Relaxed point defects in MgIn2O4 (P4122)

Each is one defect in a periodic cell, named by the atoms that it adds and removes. Nearby atoms may have rearranged, and its site needn't be the most stable one. Unless it was free, the lattice is the bulk crystal's, which may come from another functional.

One interstitial In atom (In33Mg16O64, charge +3), loosely relaxed in r2SCAN:
113
Lattice="-12.5553 0 0 0 -12.5553 0 -6.2777 -6.2777 8.8833" pbc="T T T"
Mg -6.275 -11.105 0.003
O -7.797 -9.612 0.041
O -1.468 -9.434 0.007
O -11.029 -6.279 0.01
Mg -6.272 -4.786 0.034
In -3.137 -4.798 -0.001
O -7.779 -12.502 0.138
O -1.539 -12.474 0.104
In -12.168 -8.092 0.122
O -1.439 -6.314 0.108
O -7.798 -3.294 0.096
O -1.506 -3.35 0.058
O -7.828 -6.186 0.193
In -4.707 -7.853 1.132
In -11.002 -1.599 1.087
In -4.741 -1.557 1.107
O -12.674 -11.03 2.026
O -6.357 -11.077 2.076
O -3.011 -11.063 2.122
In -10.773 -6.682 2.102
O -12.543 -4.87 2.113
O -6.388 -4.763 2.116
Mg -14.073 -12.59 2.185
Mg -7.752 -12.582 2.21
O -9.249 -11.064 2.177
In -7.746 -9.466 2.218
O -12.578 -7.829 2.208
Mg -14.098 -6.314 2.243
O -9.431 -4.832 2.216
O -2.955 -4.799 2.164
In -14.062 -3.168 2.22
O -12.652 -14.13 2.338
O -9.283 -14.141 2.266
O -2.995 -14.126 2.253
In -14.115 -9.5 2.26
O -2.947 -7.851 2.27
Mg -7.656 -6.337 2.262
In -7.78 -3.158 2.261
O -6.38 -14.105 2.359
O -6.32 -7.856 2.378
O -9.136 -7.826 2.377
In -4.733 -11.054 3.324
In -11.018 -10.895 3.261
In -4.715 -4.773 3.318
In -11.073 -4.382 3.53
O -14.159 -12.629 4.262
O -14.033 -6.422 4.283
O -10.989 -6.357 4.316
O -7.746 -6.382 4.338
O -14.101 -15.578 4.376
O -7.9 -15.508 4.434
Mg -6.304 -14.077 4.41
In -3.168 -14.078 4.42
In -9.501 -13.904 4.38
O -7.792 -12.668 4.351
O -14.035 -9.292 4.387
O -7.726 -9.313 4.41
Mg -6.22 -7.814 4.445
O -4.801 -15.57 4.454
Mg -12.64 -13.945 4.454
O -11.127 -12.519 4.544
O -4.69 -9.321 4.482
O -10.99 -9.206 4.497
In -15.667 -7.813 4.46
Mg -12.56 -7.823 4.487
In -9.282 -7.842 4.546
O -11.129 -15.308 4.589
O -4.801 -12.7 4.584
O -4.709 -6.409 4.568
In -14.124 -4.772 5.527
In -7.849 -4.728 5.549
In -14.106 -11.031 5.551
In -7.808 -11.01 5.576
O -9.823 -13.999 6.51
O -6.176 -7.875 6.533
O -12.44 -7.779 6.519
In -4.74 -15.858 6.556
O -15.931 -14.149 6.602
O -12.618 -14.006 6.557
Mg -4.759 -12.581 6.618
Mg -11.191 -12.492 6.647
In -4.769 -9.473 6.641
O -15.818 -7.894 6.617
O -9.567 -7.78 6.646
O -9.626 -17.229 6.664
In -11.229 -15.63 6.72
O -15.846 -11.103 6.716
O -9.559 -11.031 6.725
In -11.059 -9.411 6.683
Mg -4.769 -6.364 6.657
Mg -11.058 -6.273 6.68
O -15.824 -4.859 6.689
O -12.464 -4.785 6.748
O -6.223 -14.15 6.8
O -6.159 -11.107 6.82
O -12.508 -10.976 6.841
O -6.199 -4.84 6.765
In -8.201 -14.071 7.58
In -14.243 -14.121 7.841
In -14.088 -7.853 7.777
In -7.811 -7.868 7.786
O -17.309 -16.008 8.726
O -17.283 -6.266 8.723
O -11.032 -6.199 8.735
Mg -18.799 -17.483 8.841
In -9.423 -17.359 8.838
O -10.991 -15.849 8.835
O -11.011 -12.482 8.764
In -15.638 -11.023 8.843
O -17.288 -9.636 8.832
In -15.671 -17.396 8.88
Mg -6.27 -11.04 8.859
O -11.011 -9.585 8.85

One interstitial In atom (In33Mg16O64, charge +1), loosely relaxed in r2SCAN:
113
Lattice="-12.5553 0 0 0 -12.5553 0 -6.2777 -6.2777 8.8833" pbc="T T T"
Mg -12.555 -11.069 0.04
In -3.137 -11.068 0.044
O -7.809 -3.347 0.004
O -7.797 -12.429 0.086
O -1.536 -9.573 0.092
Mg -12.555 -4.789 0.057
In -3.142 -4.782 0.064
O -1.531 -3.305 0.105
O -1.52 -12.46 0.172
O -1.528 -6.193 0.192
In -7.701 -7.92 0.691
In -11.046 -7.836 1.135
In -4.612 -7.838 1.136
In -11.001 -1.551 1.096
In -4.732 -1.554 1.063
O -6.348 -11.042 2.034
Mg -7.766 -12.608 2.132
O -12.659 -11.045 2.124
O -9.269 -11.037 2.134
O -12.652 -4.751 2.138
O -6.395 -4.803 2.057
O -9.242 -14.092 2.221
O -2.974 -14.086 2.218
Mg -14.039 -12.561 2.235
O -2.958 -11.04 2.224
O -9.225 -4.799 2.157
O -2.971 -4.733 2.24
In -7.763 -3.125 2.158
O -6.371 -14.083 2.315
In -14.033 -9.42 2.263
O -9.184 -7.79 2.271
O -2.948 -7.809 2.325
Mg -14.035 -6.275 2.272
In -14.037 -3.144 2.286
O -12.652 -14.075 2.359
O -12.642 -7.8 2.408
O -6.399 -7.782 2.389
In -7.768 -9.707 2.717
Mg -7.77 -6.063 2.659
In -11.005 -10.971 3.328
In -4.706 -10.958 3.327
In -10.981 -4.737 3.332
In -4.737 -4.748 3.336
O -7.81 -12.579 4.239
O -7.815 -15.552 4.343
In -3.309 -14.027 4.289
O -14.078 -6.374 4.34
O -10.967 -15.54 4.435
O -4.84 -15.547 4.434
Mg -12.432 -14.018 4.351
In -9.386 -14.038 4.407
Mg -6.329 -14.036 4.409
O -14.086 -9.252 4.429
O -14.105 -12.728 4.464
O -10.964 -12.615 4.533
O -4.857 -12.607 4.528
O -10.982 -9.24 4.493
O -4.795 -9.236 4.5
In -15.7 -7.763 4.487
Mg -12.553 -7.758 4.476
O -7.793 -6.38 4.531
O -14.122 -15.461 4.571
In -9.427 -7.754 4.569
Mg -6.267 -7.757 4.604
O -11.011 -6.367 4.594
O -4.784 -6.376 4.599
O -7.802 -9.255 4.695
In -14.118 -10.968 5.587
In -14.119 -4.76 5.606
In -7.836 -4.624 5.644
In -7.838 -11.131 5.707
O -12.229 -14.053 6.388
O -16.09 -14.056 6.46
O -6.268 -14.072 6.494
O -12.459 -7.801 6.545
In -10.984 -15.718 6.637
In -4.865 -15.707 6.637
O -9.507 -14.083 6.589
Mg -10.986 -12.531 6.647
Mg -4.858 -12.543 6.644
O -15.864 -7.813 6.644
O -6.166 -7.794 6.63
O -15.901 -11.017 6.672
In -11.062 -9.416 6.685
In -4.798 -9.42 6.698
O -9.596 -7.806 6.712
Mg -11.061 -6.281 6.691
Mg -4.796 -6.275 6.704
O -15.922 -4.76 6.658
O -12.4 -4.766 6.742
O -9.562 -17.315 6.753
In -14.143 -14.171 6.779
O -12.42 -11.032 6.753
O -9.581 -11.033 6.779
O -6.204 -17.315 6.855
O -6.187 -11.043 6.879
In -7.834 -14.111 7.828
In -14.115 -7.841 7.77
In -7.836 -7.842 7.837
O -14.109 -15.823 8.332
O -14.093 -12.514 8.463
O -17.304 -18.72 8.778
O -11.04 -18.719 8.76
In -15.695 -17.307 8.827
Mg -12.549 -17.325 8.81
O -17.305 -15.833 8.842
O -11.022 -15.836 8.845
O -17.314 -12.48 8.768
O -11.03 -12.48 8.772
In -15.707 -11.09 8.846
Mg -12.547 -11.085 8.821
O -17.296 -9.594 8.877
O -11.04 -9.598 8.861

One interstitial In atom (In33Mg16O64, charge +2, atomic moments summing to 0.7 μB), loosely relaxed in r2SCAN:
113
Lattice="-12.5553 0 0 0 -12.5553 0 -6.2777 -6.2777 8.8833" pbc="T T T"
Mg -12.559 -11.071 0.043
In -3.134 -11.074 0.045
O -7.81 -3.345 0.005
O -7.799 -12.424 0.078
O -1.54 -9.571 0.1
Mg -12.558 -4.786 0.065
In -3.141 -4.778 0.072
O -1.533 -3.303 0.11
O -1.521 -12.461 0.175
O -1.531 -6.193 0.196
In -7.684 -7.892 0.652
In -11.047 -7.844 1.13
In -4.581 -7.845 1.125
In -11.004 -1.551 1.094
In -4.725 -1.554 1.059
O -6.357 -11.016 2.028
Mg -7.768 -12.607 2.124
O -12.657 -11.044 2.131
O -9.268 -11.019 2.125
O -9.228 -4.812 2.147
O -6.395 -4.815 2.051
O -12.653 -4.748 2.147
O -9.244 -14.094 2.22
O -2.975 -14.085 2.224
Mg -14.039 -12.562 2.24
O -2.962 -11.037 2.23
O -2.969 -4.733 2.248
In -7.764 -3.127 2.157
O -6.37 -14.081 2.309
In -14.031 -9.422 2.269
O -9.154 -7.835 2.25
O -6.413 -7.824 2.349
O -2.945 -7.81 2.332
Mg -14.031 -6.276 2.275
In -14.036 -3.139 2.285
O -12.649 -14.074 2.363
O -12.632 -7.804 2.408
In -7.777 -9.711 2.733
Mg -7.771 -6.064 2.659
In -11.002 -10.972 3.329
In -4.709 -10.96 3.33
In -10.979 -4.732 3.331
In -4.738 -4.743 3.335
O -7.815 -12.563 4.232
O -7.819 -15.559 4.337
In -3.321 -14.025 4.291
O -14.075 -6.38 4.342
O -10.966 -15.542 4.436
O -4.847 -15.548 4.434
Mg -12.425 -14.017 4.354
In -9.386 -14.038 4.405
Mg -6.336 -14.034 4.406
O -14.083 -9.255 4.434
O -14.11 -12.736 4.483
O -10.957 -12.611 4.535
O -4.866 -12.603 4.529
O -10.967 -9.24 4.489
O -4.804 -9.233 4.49
In -15.698 -7.765 4.491
Mg -12.548 -7.762 4.477
O -7.791 -6.384 4.529
O -14.128 -15.458 4.577
In -9.421 -7.752 4.583
Mg -6.27 -7.757 4.615
O -11 -6.369 4.584
O -4.788 -6.379 4.585
O -7.802 -9.253 4.698
In -14.118 -10.967 5.601
In -14.118 -4.768 5.6
In -7.837 -4.624 5.646
In -7.837 -11.134 5.721
O -12.23 -14.057 6.404
O -16.093 -14.058 6.464
O -6.276 -14.07 6.493
O -12.454 -7.801 6.547
In -10.979 -15.716 6.635
In -4.868 -15.702 6.635
O -9.499 -14.083 6.586
Mg -4.859 -12.544 6.647
O -15.867 -7.809 6.644
O -6.168 -7.792 6.637
O -12.406 -17.311 6.741
In -14.146 -14.16 6.745
Mg -10.986 -12.535 6.651
O -15.907 -11.012 6.669
O -12.414 -11.031 6.749
In -11.058 -9.42 6.688
In -4.805 -9.417 6.698
O -9.599 -7.808 6.718
Mg -11.061 -6.278 6.692
Mg -4.799 -6.273 6.702
O -15.916 -4.751 6.657
O -9.562 -17.316 6.755
O -9.58 -11.038 6.788
O -6.204 -17.313 6.854
O -6.186 -11.044 6.886
In -7.835 -14.111 7.835
In -14.115 -7.841 7.765
In -7.838 -7.843 7.843
O -14.109 -15.805 8.355
O -14.097 -12.516 8.429
O -17.304 -18.718 8.781
O -11.044 -18.714 8.766
In -15.699 -17.311 8.822
Mg -12.551 -17.324 8.806
O -17.301 -15.834 8.84
O -11.027 -15.835 8.846
O -17.31 -12.485 8.779
O -11.034 -12.484 8.784
In -15.71 -11.086 8.837
Mg -12.549 -11.082 8.815
O -17.295 -9.594 8.878
O -11.044 -9.601 8.866

O in place of one Mg atom (In32Mg15O65, charge +2), loosely relaxed in r2SCAN:
112
Lattice="-12.5553 0 0 0 -12.5553 0 -6.2777 -6.2777 8.8833" pbc="T T T"
In -9.401 -10.946 0.007
O -7.766 -9.546 0.048
O -1.663 -9.485 0.047
O -7.821 -3.275 0.039
O -1.172 -12.581 0.113
O -7.88 -12.438 0.119
O -7.799 -6.169 0.135
O -1.52 -6.156 0.136
O -1.522 -3.287 0.072
In -10.963 -7.781 1.113
In -4.692 -7.809 1.1
In -4.713 -1.541 1.11
In -11.045 -1.779 1.288
O -2.926 -11.066 2.122
O -6.355 -11.038 2.073
O -12.639 -4.716 2.084
O -6.373 -4.739 2.08
Mg -7.775 -12.538 2.211
O -9.261 -11.012 2.158
In -13.966 -9.411 2.152
In -7.73 -9.4 2.219
O -2.949 -7.812 2.245
Mg -14.035 -6.27 2.214
Mg -7.758 -6.267 2.206
O -9.277 -4.714 2.176
O -2.991 -4.74 2.175
In -7.764 -3.126 2.207
O -9.277 -14.064 2.262
O -6.372 -14.06 2.333
O -2.965 -14.052 2.26
O -12.662 -11.094 2.301
O -9.227 -7.797 2.265
O -6.345 -7.784 2.335
In -14.095 -3.156 2.264
O -12.697 -14.086 2.419
Mg -14.058 -12.549 2.361
O -12.611 -7.778 2.353
In -4.686 -11.012 3.292
In -11.01 -4.741 3.35
In -4.735 -4.699 3.321
In -10.928 -10.994 3.395
O -7.816 -12.642 4.285
O -7.798 -6.375 4.289
O -14.073 -6.349 4.311
O -14.124 -15.544 4.435
O -7.824 -15.514 4.375
Mg -6.287 -14.031 4.434
O -14.109 -12.652 4.372
O -7.797 -9.255 4.399
O -4.716 -9.27 4.444
O -14.068 -9.25 4.371
Mg -12.55 -7.754 4.445
In -9.412 -7.768 4.417
Mg -6.254 -7.769 4.382
In -3.109 -7.784 4.4
O -11.036 -15.536 4.48
O -4.766 -15.536 4.51
In -3.169 -14.063 4.472
Mg -12.578 -14.048 4.495
In -9.423 -14.044 4.464
O -11.01 -9.237 4.5
O -4.73 -6.38 4.504
O -11.037 -12.656 4.591
O -4.758 -12.635 4.564
O -11.017 -6.366 4.597
In -7.823 -11.017 5.531
In -7.905 -4.711 5.483
In -14.1 -10.961 5.555
In -14.144 -4.733 5.587
O -12.487 -14.062 6.539
O -6.218 -14.051 6.523
O -12.461 -7.78 6.545
O -6.14 -7.798 6.46
Mg -4.775 -6.263 6.51
O -15.877 -14.083 6.626
O -9.603 -14.076 6.617
In -4.738 -9.426 6.614
O -15.871 -7.769 6.616
O -9.56 -7.789 6.616
O -6.169 -4.792 6.581
O -9.57 -17.292 6.723
In -11.103 -15.677 6.66
In -4.858 -15.677 6.731
Mg -11.077 -12.546 6.671
Mg -4.799 -12.54 6.66
O -15.843 -11.015 6.703
O -9.559 -10.991 6.701
In -11.074 -9.405 6.672
Mg -11.059 -6.261 6.669
O -12.478 -17.315 6.809
O -12.464 -11.018 6.801
O -6.193 -10.989 6.794
O -15.906 -4.781 6.756
In -7.792 -8.063 7.588
In -14.133 -14.087 7.778
In -7.864 -14.066 7.768
In -14.125 -7.82 7.764
O -17.311 -12.432 8.738
O -11.035 -12.447 8.741
O -10.95 -18.713 8.758
O -17.155 -15.752 8.831
O -11.065 -15.824 8.83
O -17.311 -9.562 8.807
O -11.012 -9.553 8.84
O -17.659 -6.301 8.76
O -6.28 -18.06 8.867
Mg -12.554 -17.329 8.882
In -9.43 -17.22 8.873
In -15.685 -11.059 8.878
Mg -12.555 -11.052 8.881
In -9.426 -11.062 8.882
Mg -6.277 -11.068 8.879

O in place of one Mg atom (In32Mg15O65, charge -2), loosely relaxed in r2SCAN:
112
Lattice="-12.5553 0 0 0 -12.5553 0 -6.2777 -6.2777 8.8833" pbc="T T T"
O -1.574 -3.311 0.024
O -7.855 -3.235 0.04
In -9.482 -11.066 0.077
O -7.762 -9.549 0.057
O -7.846 -6.154 0.12
O -1.552 -6.145 0.097
O -1.694 -12.658 0.2
O -7.693 -12.38 0.199
In -4.711 -7.836 1.046
In -10.945 -7.759 1.104
In -4.751 -1.515 1.077
In -11.093 -1.427 1.14
O -11.605 -11.757 1.401
O -6.299 -10.993 2.099
O -2.937 -11.03 2.142
In -13.992 -9.424 2.052
O -12.675 -4.764 2.071
O -3.034 -4.764 2.148
O -6.402 -4.707 2.073
Mg -1.57 -12.643 2.198
Mg -7.718 -12.513 2.238
In -7.7 -9.37 2.209
O -2.965 -7.811 2.177
Mg -14.054 -6.281 2.173
Mg -7.778 -6.238 2.211
O -9.294 -4.723 2.179
In -14.11 -3.17 2.216
In -7.812 -3.091 2.212
O -9.289 -14.051 2.3
O -3.07 -14.145 2.311
O -9.112 -10.963 2.255
O -12.63 -7.801 2.3
O -9.225 -7.765 2.28
O -6.334 -7.74 2.325
O -12.722 -14.157 2.392
O -6.368 -14.063 2.37
O -12.688 -11.166 2.351
In -4.656 -11.014 3.311
In -11.042 -4.701 3.327
In -4.764 -4.696 3.338
In -10.824 -11.015 3.4
O -14.057 -9.311 4.244
O -14.089 -6.366 4.245
O -14.143 -12.669 4.322
O -7.815 -12.629 4.335
In -3.136 -7.817 4.31
O -7.805 -6.349 4.287
O -14.123 -15.569 4.4
O -7.833 -15.516 4.393
Mg -12.607 -14.054 4.446
In -9.437 -14.045 4.442
O -4.775 -9.274 4.434
O -7.805 -9.217 4.399
Mg -12.594 -7.774 4.414
In -9.424 -7.74 4.433
Mg -6.269 -7.739 4.426
O -11.056 -15.53 4.486
O -4.788 -15.542 4.517
In -3.182 -14.086 4.476
Mg -6.287 -14.044 4.454
O -11.034 -9.242 4.47
O -4.723 -6.386 4.507
O -11.066 -12.66 4.592
O -4.769 -12.636 4.575
O -11.072 -6.369 4.55
In -14.145 -10.971 5.504
In -7.837 -10.958 5.541
In -14.138 -4.757 5.546
In -7.817 -4.706 5.548
O -15.785 -7.947 6.385
O -12.51 -14.077 6.536
O -6.208 -14.057 6.525
O -12.586 -7.779 6.543
O -6.193 -7.796 6.498
O -15.892 -14.071 6.616
O -9.621 -14.053 6.604
Mg -11.12 -12.542 6.649
In -4.786 -9.393 6.647
O -9.619 -7.808 6.588
Mg -4.743 -6.279 6.611
O -9.593 -4.751 6.646
O -6.121 -4.815 6.617
O -15.835 -17.283 6.713
In -11.084 -15.69 6.654
In -4.852 -15.726 6.749
Mg -4.801 -12.546 6.659
O -15.869 -11.021 6.687
O -9.615 -10.986 6.662
In -11.153 -9.37 6.658
Mg -11.123 -6.276 6.65
O -12.477 -17.299 6.769
O -12.511 -11.018 6.772
O -6.201 -11.01 6.782
In -7.866 -14.064 7.737
In -7.848 -7.85 7.728
In -14.174 -14.113 7.779
In -14.346 -7.689 7.842
O -16.571 -6.677 8.465
O -17.333 -12.406 8.737
O -11.076 -12.44 8.719
O -11.023 -6.161 8.718
In -9.324 -17.373 8.811
O -11.005 -15.859 8.809
O -17.062 -15.686 8.828
In -9.46 -11.041 8.848
O -11.064 -9.552 8.822
O -17.359 -9.54 8.842
Mg -12.526 -17.308 8.88
O -7.94 -15.757 8.864
In -15.731 -10.995 8.874
Mg -12.605 -11.027 8.866
Mg -6.299 -11.022 8.868

O in place of one Mg atom (In32Mg15O65, charge +1, atomic moments summing to 0.9 μB), loosely relaxed in r2SCAN:
112
Lattice="-12.5553 0 0 0 -12.5553 0 -6.2777 -6.2777 8.8833" pbc="T T T"
In -9.418 -10.955 0.002
O -7.772 -9.552 0.042
In -3.145 -4.782 0.004
O -7.819 -3.276 0.036
O -1.19 -12.582 0.136
O -7.883 -12.441 0.116
O -1.668 -9.478 0.056
O -7.801 -6.172 0.131
O -1.52 -6.156 0.138
O -1.521 -3.283 0.07
In -10.969 -7.79 1.108
In -4.69 -7.815 1.106
In -4.708 -1.54 1.117
In -11.048 -1.743 1.263
O -2.935 -11.066 2.13
O -6.361 -11.041 2.07
O -12.64 -4.718 2.083
O -6.373 -4.74 2.078
Mg -7.779 -12.541 2.206
O -9.266 -11.02 2.155
In -13.965 -9.41 2.161
In -7.74 -9.404 2.211
O -2.947 -7.809 2.25
Mg -14.034 -6.269 2.219
Mg -7.759 -6.272 2.203
O -9.279 -4.718 2.171
O -2.992 -4.736 2.178
In -7.767 -3.127 2.204
O -9.28 -14.066 2.257
O -6.375 -14.06 2.328
O -2.958 -14.05 2.257
O -9.233 -7.8 2.261
O -6.349 -7.791 2.329
In -14.085 -3.148 2.264
O -12.683 -14.084 2.426
Mg -14.036 -12.536 2.368
O -12.677 -11.068 2.351
O -12.609 -7.77 2.357
In -4.692 -11.014 3.289
In -11.011 -4.739 3.347
In -4.738 -4.697 3.331
In -10.935 -10.991 3.398
O -7.818 -12.641 4.282
O -14.068 -6.35 4.314
O -7.802 -6.375 4.279
O -14.114 -15.551 4.434
O -7.831 -15.513 4.366
Mg -6.287 -14.034 4.431
O -14.109 -12.667 4.385
O -7.8 -9.262 4.39
O -4.72 -9.273 4.442
O -14.07 -9.244 4.385
In -15.665 -7.782 4.405
Mg -12.547 -7.755 4.446
In -9.41 -7.767 4.419
Mg -6.256 -7.77 4.378
O -11.032 -15.54 4.487
O -4.764 -15.525 4.495
In -3.167 -14.061 4.471
Mg -12.577 -14.048 4.498
In -9.424 -14.045 4.459
O -11.002 -9.234 4.511
O -4.727 -6.39 4.496
O -11.031 -12.655 4.6
O -4.766 -12.633 4.563
O -11.015 -6.363 4.598
In -14.094 -10.971 5.544
In -7.822 -11.016 5.53
In -7.902 -4.713 5.48
In -14.14 -4.735 5.59
O -12.483 -14.067 6.546
O -6.223 -14.045 6.519
O -12.458 -7.78 6.549
O -6.149 -7.804 6.451
Mg -4.795 -6.258 6.511
O -6.158 -4.785 6.534
O -15.884 -14.084 6.626
O -9.6 -14.078 6.617
In -4.747 -9.424 6.613
O -15.874 -7.772 6.619
O -9.555 -7.788 6.621
O -9.566 -17.297 6.725
In -11.094 -15.681 6.667
In -4.863 -15.682 6.719
Mg -11.074 -12.549 6.674
Mg -4.799 -12.544 6.657
O -15.841 -11.012 6.699
O -9.555 -10.994 6.707
In -11.068 -9.404 6.674
Mg -11.055 -6.262 6.672
O -15.899 -4.785 6.748
O -12.473 -17.318 6.81
O -12.461 -11.018 6.801
O -6.194 -10.995 6.795
In -7.786 -8.026 7.612
In -14.14 -14.094 7.772
In -7.863 -14.071 7.769
In -14.124 -7.819 7.76
O -17.313 -12.432 8.738
O -11.032 -12.448 8.745
O -17.641 -6.303 8.736
O -10.951 -18.716 8.76
O -17.161 -15.752 8.822
O -11.062 -15.828 8.835
O -17.311 -9.559 8.808
O -11.012 -9.554 8.843
O -6.28 -18.047 8.872
Mg -12.556 -17.331 8.881
In -9.416 -17.231 8.879
In -15.688 -11.058 8.872
Mg -12.555 -11.056 8.88
Mg -6.277 -11.066 8.88

O in place of one Mg atom (In32Mg15O65, charge -1, atomic moments summing to 0.9 μB), loosely relaxed in r2SCAN:
112
Lattice="-12.5553 0 0 0 -12.5553 0 -6.2777 -6.2777 8.8833" pbc="T T T"
In -9.475 -11.012 0.025
O -7.765 -9.564 0.033
O -1.682 -9.467 0.012
O -7.82 -3.263 0.027
O -1.556 -3.312 0.034
O -7.806 -12.425 0.132
O -7.825 -6.163 0.112
O -1.539 -6.158 0.115
O -1.702 -12.652 0.214
In -10.959 -7.762 1.106
In -4.697 -7.843 1.055
In -4.725 -1.526 1.079
In -11.085 -1.531 1.187
O -11.584 -11.753 1.484
O -6.318 -11.018 2.075
In -1.482 -9.397 2.083
O -12.666 -4.764 2.08
O -6.385 -4.719 2.066
Mg -1.596 -12.653 2.206
Mg -7.74 -12.529 2.209
O -9.135 -10.978 2.203
O -2.939 -11.025 2.157
In -7.704 -9.379 2.188
O -2.979 -7.797 2.228
Mg -14.058 -6.281 2.196
Mg -7.762 -6.25 2.198
O -3.026 -4.768 2.161
O -9.279 -4.721 2.165
In -14.109 -3.177 2.227
In -7.79 -3.104 2.2
O -9.286 -14.055 2.271
O -6.373 -14.059 2.337
O -3.064 -14.15 2.321
O -12.68 -11.177 2.312
O -12.636 -7.807 2.316
O -9.224 -7.779 2.264
O -6.332 -7.764 2.32
O -12.727 -14.153 2.401
In -4.674 -10.997 3.309
In -11.024 -4.707 3.322
In -4.758 -4.695 3.344
In -10.768 -11.003 3.451
O -14.136 -12.671 4.315
O -7.831 -12.62 4.304
O -14.065 -9.292 4.29
O -14.078 -6.371 4.282
O -7.795 -6.352 4.266
O -14.125 -15.563 4.41
O -7.834 -15.507 4.366
In -9.431 -14.053 4.44
Mg -6.292 -14.03 4.434
O -7.802 -9.245 4.373
Mg -12.565 -7.771 4.401
Mg -6.266 -7.752 4.409
In -3.128 -7.791 4.385
In -9.399 -7.742 4.423
O -11.05 -15.533 4.479
O -4.794 -15.528 4.507
Mg -12.606 -14.061 4.452
In -3.187 -14.08 4.48
O -4.74 -9.262 4.464
O -11.018 -9.239 4.464
O -11.043 -6.372 4.54
O -4.731 -6.386 4.516
O -11.061 -12.664 4.585
O -4.775 -12.623 4.57
In -14.125 -10.992 5.507
In -7.807 -10.972 5.544
In -7.849 -4.701 5.512
In -14.15 -4.742 5.56
O -12.504 -14.079 6.532
O -6.224 -14.028 6.512
O -15.829 -7.813 6.546
O -12.501 -7.799 6.498
O -6.207 -7.804 6.477
O -15.897 -14.061 6.618
O -9.618 -14.07 6.598
O -9.587 -7.814 6.578
Mg -11.083 -6.274 6.633
Mg -4.831 -6.231 6.577
O -9.599 -4.752 6.646
O -6.169 -4.769 6.597
O -15.869 -17.282 6.707
In -11.09 -15.697 6.658
In -4.881 -15.701 6.734
Mg -11.102 -12.558 6.655
Mg -4.801 -12.534 6.656
O -15.854 -10.991 6.687
O -9.587 -11.01 6.66
In -11.084 -9.395 6.652
In -4.785 -9.379 6.661
O -12.481 -17.321 6.769
O -12.483 -11.017 6.766
O -6.187 -11 6.795
In -7.871 -14.07 7.74
In -7.836 -7.844 7.742
In -14.169 -14.112 7.768
In -14.146 -7.782 7.771
O -17.03 -6.438 8.554
O -11.051 -12.452 8.721
O -17.324 -12.406 8.739
O -11.043 -6.177 8.71
In -9.332 -17.371 8.814
O -11.015 -15.871 8.815
O -17.107 -15.687 8.821
O -11.041 -9.559 8.816
O -17.329 -9.537 8.845
Mg -12.546 -17.337 8.865
In -9.438 -11.052 8.858
In -15.711 -11.018 8.866
Mg -12.574 -11.048 8.863
Mg -6.292 -11.034 8.878

O in place of one In atom (In31Mg16O65, charge +1, atomic moments summing to 1.7 μB), loosely relaxed in r2SCAN:
112
Lattice="-12.5553 0 0 0 -12.5553 0 -6.2777 -6.2777 8.8833" pbc="T T T"
In -9.397 -11.052 0.002
In -3.1 -11.052 0.015
O -7.753 -9.544 0.001
Mg -6.287 -4.775 0.002
O -7.813 -3.3 0.032
O -1.543 -3.306 0.039
O -7.753 -12.462 0.104
O -1.451 -9.593 0.11
O -7.793 -6.182 0.116
O -1.541 -6.209 0.136
O -1.458 -12.441 0.2
In -10.971 -7.866 1.13
In -4.721 -7.829 1.141
In -11.016 -1.549 1.114
In -4.74 -1.55 1.08
O -9.056 -11.029 2.062
O -6.273 -11.015 2.07
O -12.65 -4.77 2.084
O -6.368 -4.75 2.078
Mg -14.128 -12.676 2.25
Mg -7.712 -12.539 2.208
O -2.876 -11.031 2.205
In -7.739 -9.403 2.216
Mg -14.048 -6.283 2.223
Mg -7.764 -6.275 2.209
O -2.999 -4.772 2.17
O -9.257 -4.727 2.167
In -14.082 -3.189 2.212
In -7.762 -3.137 2.195
O -12.689 -14.141 2.336
O -9.264 -14.081 2.259
O -6.364 -14.077 2.346
O -3.022 -14.126 2.263
In -14.059 -9.373 2.263
O -9.234 -7.783 2.258
O -2.981 -7.805 2.283
O -12.642 -7.822 2.355
O -6.356 -7.787 2.366
O -12.484 -11.312 2.483
O -11.374 -11.379 3.323
In -10.997 -4.673 3.308
In -4.734 -4.736 3.33
In -4.671 -10.999 3.352
O -11.309 -12.484 4.163
O -14.138 -12.693 4.323
O -7.822 -12.641 4.301
O -14.078 -6.366 4.314
O -7.787 -6.357 4.294
O -14.124 -15.578 4.397
O -7.8 -15.538 4.377
Mg -12.673 -14.131 4.41
In -9.369 -14.063 4.398
In -3.187 -14.083 4.447
Mg -6.282 -14.048 4.437
O -14.08 -9.266 4.401
O -7.781 -9.236 4.4
Mg -12.539 -7.713 4.447
In -9.403 -7.742 4.442
O -4.771 -15.555 4.492
O -11.027 -15.433 4.456
O -4.727 -9.26 4.492
In -15.691 -7.766 4.464
Mg -6.274 -7.765 4.451
O -4.769 -12.651 4.577
O -11.029 -9.066 4.588
O -4.748 -6.37 4.583
O -11.013 -6.275 4.589
In -14.099 -11.02 5.542
In -7.868 -10.974 5.529
In -7.827 -4.723 5.522
In -14.105 -4.743 5.58
O -6.206 -14.098 6.523
O -12.439 -14.015 6.459
O -12.457 -7.756 6.55
O -6.181 -7.795 6.544
In -11.05 -15.659 6.647
O -15.86 -14.1 6.621
O -9.59 -14.008 6.552
O -15.857 -7.816 6.627
O -9.534 -17.235 6.724
In -4.784 -15.698 6.669
Mg -4.804 -12.558 6.666
O -9.605 -11.055 6.693
O -15.853 -11.034 6.698
In -11.051 -9.401 6.656
In -4.801 -9.432 6.667
O -9.543 -7.756 6.658
Mg -4.774 -6.289 6.66
Mg -11.032 -6.245 6.665
O -15.85 -4.754 6.723
O -12.434 -17.269 6.791
O -6.183 -17.319 6.76
Mg -11.078 -12.534 6.789
O -12.458 -11.04 6.791
O -6.216 -11.043 6.789
In -14.098 -14.09 7.742
In -7.834 -14.117 7.772
In -14.121 -7.846 7.768
In -7.811 -7.822 7.8
O -17.314 -18.737 8.754
O -10.99 -18.712 8.752
Mg -6.253 -17.358 8.758
O -10.956 -15.814 8.822
O -17.319 -12.491 8.754
O -11.039 -12.462 8.786
O -17.309 -9.577 8.843
O -11.03 -9.573 8.819
Mg -12.521 -17.311 8.878
O -17.328 -15.882 8.851
In -15.706 -11.078 8.876
In -9.417 -11.061 8.877
Mg -6.28 -11.082 8.877
